Relaxed structures: R-3m Pt3Te4(0001) on Fm-3m NaH(100)

5 cells of Pt3Te4(0001) on 6 of NaH(100), with [10-10] along [011]; the film is strained by +1.0% and −2.8% in the plane and +1.7% along its normal. The learned potential PET-MAD placed the film on the substrate, for up to three pairs of terminations. DFT then relaxed up to 6 Å on each side of the interface, with the rest of the substrate held and the rest of the film rigid, and the same atoms of each slab alone.

The interface (48 H, 48 Na, 15 Pt and 20 Te atoms), relaxed in r2SCAN+rVV10:
131
Lattice="-6.7302 0 0 -3.3651 -10.0954 0 0 0 43.2" pbc="T T F"
H -6.732 -10.091 6.949
H -3.367 -10.091 6.949
H -6.732 -6.726 6.949
H -3.367 -6.726 6.949
H -6.732 -3.361 6.949
H -3.367 -3.361 6.949
Na -8.41 -8.413 6.97
Na -5.045 -8.413 6.97
Na -8.41 -5.048 6.97
Na -5.045 -5.048 6.97
Na -5.045 -1.682 6.97
Na -1.68 -1.682 6.97
Na -10.085 -10.089 9.338
Na -6.72 -10.089 9.338
H -8.41 -8.406 9.345
H -5.045 -8.406 9.345
Na -6.72 -6.723 9.338
Na -3.355 -6.723 9.338
H -5.045 -5.041 9.345
H -1.68 -5.041 9.345
Na -6.72 -3.358 9.338
Na -3.355 -3.358 9.338
H -5.045 -1.676 9.345
H -1.68 -1.676 9.345
Na -8.413 -8.413 11.713
Na -5.048 -8.413 11.713
H -6.73 -6.73 11.713
H -3.365 -6.73 11.713
Na -5.048 -5.048 11.713
Na -1.683 -5.048 11.713
H -6.73 -3.365 11.713
H -3.365 -3.365 11.713
Na -5.048 -1.683 11.713
Na -1.683 -1.683 11.713
H -3.365 0 11.713
H 0 0 11.713
H -8.413 -8.413 14.092
H -5.048 -8.413 14.092
Na -6.73 -6.73 14.092
Na -3.365 -6.73 14.092
H -5.048 -5.048 14.092
H -1.683 -5.048 14.092
Na -6.73 -3.365 14.092
Na -3.365 -3.365 14.092
H -5.048 -1.683 14.092
H -1.683 -1.683 14.092
Na -3.365 0 14.092
Na 0 0 14.092
Na -8.413 -8.413 16.472
Na -5.048 -8.413 16.472
H -6.73 -6.73 16.472
H -3.365 -6.73 16.472
Na -5.048 -5.048 16.472
Na -1.683 -5.048 16.472
H -6.73 -3.365 16.472
H -3.365 -3.365 16.472
Na -5.048 -1.683 16.472
Na -1.683 -1.683 16.472
H -3.365 0 16.472
H 0 0 16.472
H -8.413 -8.413 18.851
H -5.048 -8.413 18.851
Na -6.73 -6.73 18.851
Na -3.365 -6.73 18.851
H -5.048 -5.048 18.851
H -1.683 -5.048 18.851
Na -6.73 -3.365 18.851
Na -3.365 -3.365 18.851
H -5.048 -1.683 18.851
H -1.683 -1.683 18.851
Na -3.365 0 18.851
Na 0 0 18.851
Na -8.396 -8.412 21.23
Na -5.05 -8.416 21.226
H -6.727 -6.729 21.234
H -3.352 -6.734 21.223
Na -5.041 -5.052 21.229
Na -8.406 -5.044 21.23
H -6.719 -3.363 21.223
H -3.361 -3.368 21.234
Na -5.031 -1.684 21.231
Na -1.685 -1.68 21.226
H -6.714 0 21.216
H -3.365 -0.001 21.238
H -8.391 -8.404 23.632
H -5.019 -8.427 23.561
Na -3.36 -6.751 23.588
Na -6.719 -6.713 23.646
H -5.024 -5.074 23.591
H -8.389 -5.023 23.599
Na -3.359 -3.386 23.644
Na -6.724 -3.346 23.59
H -5.027 -1.696 23.628
H -1.654 -1.668 23.564
Na -6.725 -0.001 23.563
Na -3.354 -0.002 23.681
Te -6.248 -8.085 26.754
Te -2.892 -6.077 26.758
Te -6.258 -4.043 26.759
Te -2.882 -2.037 26.753
Te -6.263 -0.011 26.761
Pt -3.974 -8.086 27.997
Pt -7.337 -6.067 27.981
Pt -3.971 -4.05 27.982
Pt -7.339 -2.028 27.997
Pt -3.969 -0.012 27.972
Pt -8.41 -8.082 29.464
Pt -5.053 -6.057 29.473
Pt -1.686 -4.043 29.47
Pt -5.046 -2.021 29.466
Pt -1.69 -0.002 29.475
Te -9.498 -10.093 30.717
Te -6.132 -8.071 30.719
Te -2.767 -6.06 30.716
Te -6.133 -4.031 30.718
Te -2.767 -2.02 30.717
Te -7.242 -10.091 33.368
Te -3.877 -8.072 33.368
Te -7.242 -6.053 33.368
Te -3.877 -4.034 33.368
Te -7.242 -2.014 33.368
Pt -4.971 -10.093 34.775
Pt -8.336 -8.074 34.775
Pt -4.971 -6.055 34.775
Pt -1.606 -4.036 34.775
Pt -4.971 -2.017 34.775
Te -9.427 -10.092 36.2
Te -6.062 -8.073 36.2
Te -2.697 -6.054 36.2
Te -6.062 -4.035 36.2
Te -2.697 -2.016 36.2

The strained slab of R-3m Pt3Te4(0001) alone (15 Pt and 20 Te atoms), relaxed in r2SCAN+rVV10:
35
Lattice="-6.7302 0 0 -3.3651 -10.0954 0 0 0 23.04" pbc="T T F"
Te -6.23 -8.087 6.789
Te -2.865 -6.067 6.789
Te -6.231 -4.048 6.789
Te -2.865 -2.03 6.789
Te -6.23 -0.01 6.789
Pt -3.947 -8.085 8.025
Pt -7.312 -6.065 8.025
Pt -3.947 -4.046 8.025
Pt -7.312 -2.027 8.025
Pt -3.947 -0.008 8.025
Pt -8.39 -8.079 9.507
Pt -5.025 -6.06 9.507
Pt -1.66 -4.041 9.507
Pt -5.025 -2.022 9.507
Pt -1.66 -0.003 9.507
Te -9.472 -10.093 10.758
Te -6.106 -8.074 10.757
Te -2.741 -6.055 10.757
Te -6.106 -4.036 10.758
Te -2.741 -2.017 10.757
Te -7.194 -10.093 13.455
Te -3.829 -8.074 13.455
Te -7.194 -6.055 13.455
Te -3.829 -4.036 13.455
Te -7.194 -2.017 13.455
Pt -8.288 -8.076 14.863
Pt -4.923 -6.057 14.863
Pt -1.558 -4.038 14.863
Pt -4.923 -2.019 14.863
Pt -1.558 0 14.863
Te -6.014 -8.075 16.288
Te -2.649 -6.056 16.288
Te -6.014 -4.037 16.288
Te -2.649 -2.018 16.288
Te -6.014 0.001 16.288

The interface (48 H, 48 Na, 15 Pt and 20 Te atoms), relaxed in r2SCAN+rVV10:
131
Lattice="-6.7302 0 0 -3.3651 -10.0954 0 0 0 43.2" pbc="T T F"
H -6.732 -10.091 6.979
H -3.367 -10.091 6.979
Na -8.41 -8.413 7
Na -5.045 -8.413 7
H -6.732 -6.726 6.979
H -3.367 -6.726 6.979
Na -8.41 -5.048 7
Na -5.045 -5.048 7
H -6.732 -3.361 6.979
H -3.367 -3.361 6.979
Na -5.045 -1.682 7
Na -1.68 -1.682 7
Na -10.085 -10.089 9.369
Na -6.72 -10.089 9.369
H -8.41 -8.406 9.375
H -5.045 -8.406 9.375
Na -6.72 -6.723 9.369
Na -3.355 -6.723 9.369
H -5.045 -5.041 9.375
H -1.68 -5.041 9.375
Na -6.72 -3.358 9.369
Na -3.355 -3.358 9.369
H -5.045 -1.676 9.375
H -1.68 -1.676 9.375
Na -8.413 -8.413 11.743
Na -5.048 -8.413 11.743
H -6.73 -6.73 11.743
H -3.365 -6.73 11.743
Na -5.048 -5.048 11.743
Na -1.683 -5.048 11.743
H -6.73 -3.365 11.743
H -3.365 -3.365 11.743
Na -5.048 -1.683 11.743
Na -1.683 -1.683 11.743
H -3.365 0 11.743
H 0 0 11.743
H -8.413 -8.413 14.123
H -5.048 -8.413 14.123
Na -6.73 -6.73 14.123
Na -3.365 -6.73 14.123
H -5.048 -5.048 14.123
H -1.683 -5.048 14.123
Na -6.73 -3.365 14.123
Na -3.365 -3.365 14.123
H -5.048 -1.683 14.123
H -1.683 -1.683 14.123
Na -3.365 0 14.123
Na 0 0 14.123
Na -8.413 -8.413 16.502
Na -5.048 -8.413 16.502
H -6.73 -6.73 16.502
H -3.365 -6.73 16.502
Na -5.048 -5.048 16.502
Na -1.683 -5.048 16.502
H -6.73 -3.365 16.502
H -3.365 -3.365 16.502
Na -5.048 -1.683 16.502
Na -1.683 -1.683 16.502
H -3.365 0 16.502
H 0 0 16.502
H -8.413 -8.413 18.881
H -5.048 -8.413 18.881
Na -6.73 -6.73 18.881
Na -3.365 -6.73 18.881
H -5.048 -5.048 18.881
H -1.683 -5.048 18.881
Na -6.73 -3.365 18.881
Na -3.365 -3.365 18.881
H -5.048 -1.683 18.881
H -1.683 -1.683 18.881
Na -3.365 0 18.881
Na 0 0 18.881
H -6.724 -6.727 21.246
H -6.723 -3.364 21.241
H -6.725 -0.001 21.247
H -6.727 -10.091 21.253
Na -8.41 -8.41 21.259
Na -5.043 -8.413 21.258
H -3.362 -6.731 21.254
Na -5.036 -5.047 21.257
Na -1.687 -5.045 21.256
H -3.364 -3.364 21.255
Na -5.037 -1.681 21.257
Na -1.686 -1.683 21.256
H -8.401 -8.4 23.625
H -5.037 -8.422 23.624
Na -6.726 -6.717 23.614
H -8.395 -5.039 23.609
H -5.037 -5.048 23.63
Na -6.724 -3.364 23.595
H -5.037 -1.676 23.628
H -1.666 -1.688 23.611
Na -6.727 -0.01 23.62
Na -6.727 -10.084 23.658
Na -3.362 -6.737 23.665
Na -3.362 -3.362 23.681
Te -9.786 -9.382 26.82
Te -6.423 -7.349 26.821
Te -3.043 -5.341 26.811
Te -6.43 -3.318 26.825
Te -3.045 -1.292 26.812
Pt -7.512 -9.375 28.221
Pt -4.147 -7.356 28.219
Pt -7.511 -5.337 28.232
Pt -4.147 -3.318 28.212
Pt -0.781 -1.299 28.23
Te -5.242 -9.376 29.62
Te -8.609 -7.356 29.621
Te -5.236 -5.337 29.615
Te -1.882 -3.318 29.623
Te -5.237 -1.3 29.615
Te -9.711 -9.37 32.264
Te -6.346 -7.351 32.264
Te -2.981 -5.332 32.264
Te -6.346 -3.313 32.264
Te -2.981 -1.294 32.264
Pt -7.425 -9.369 33.516
Pt -4.06 -7.35 33.516
Pt -7.425 -5.331 33.516
Pt -4.06 -3.312 33.516
Pt -0.695 -1.293 33.516
Pt -5.152 -9.369 35
Pt -8.517 -7.35 35
Pt -5.152 -5.331 35
Pt -1.787 -3.312 35
Pt -5.152 -1.293 35
Te -9.596 -9.369 36.233
Te -6.231 -7.35 36.233
Te -2.866 -5.331 36.233
Te -6.231 -3.312 36.233
Te -2.866 -1.293 36.233

The strained slab of R-3m Pt3Te4(0001) alone (15 Pt and 20 Te atoms), relaxed in r2SCAN+rVV10:
35
Lattice="-6.7302 0 0 -3.3651 -10.0954 0 0 0 23.04" pbc="T T F"
Te -9.755 -9.376 6.819
Te -6.39 -7.357 6.818
Te -3.025 -5.338 6.819
Te -6.391 -3.319 6.819
Te -3.025 -1.3 6.818
Pt -7.481 -9.377 8.23
Pt -4.117 -7.358 8.23
Pt -7.481 -5.339 8.23
Pt -4.116 -3.32 8.23
Pt -0.752 -1.3 8.23
Te -5.21 -9.377 9.622
Te -8.575 -7.359 9.621
Te -5.21 -5.339 9.622
Te -1.845 -3.32 9.622
Te -5.211 -1.301 9.621
Te -9.659 -9.369 12.316
Te -6.294 -7.35 12.316
Te -2.929 -5.331 12.316
Te -6.294 -3.312 12.316
Te -2.929 -1.293 12.316
Pt -7.373 -9.368 13.568
Pt -4.008 -7.349 13.568
Pt -7.373 -5.33 13.568
Pt -4.008 -3.311 13.568
Pt -0.643 -1.291 13.568
Pt -5.1 -9.368 15.052
Pt -8.465 -7.349 15.052
Pt -5.1 -5.33 15.052
Pt -1.735 -3.311 15.052
Pt -5.1 -1.291 15.052
Te -9.544 -9.368 16.285
Te -6.178 -7.349 16.285
Te -2.813 -5.33 16.285
Te -6.179 -3.311 16.285
Te -2.813 -1.291 16.285
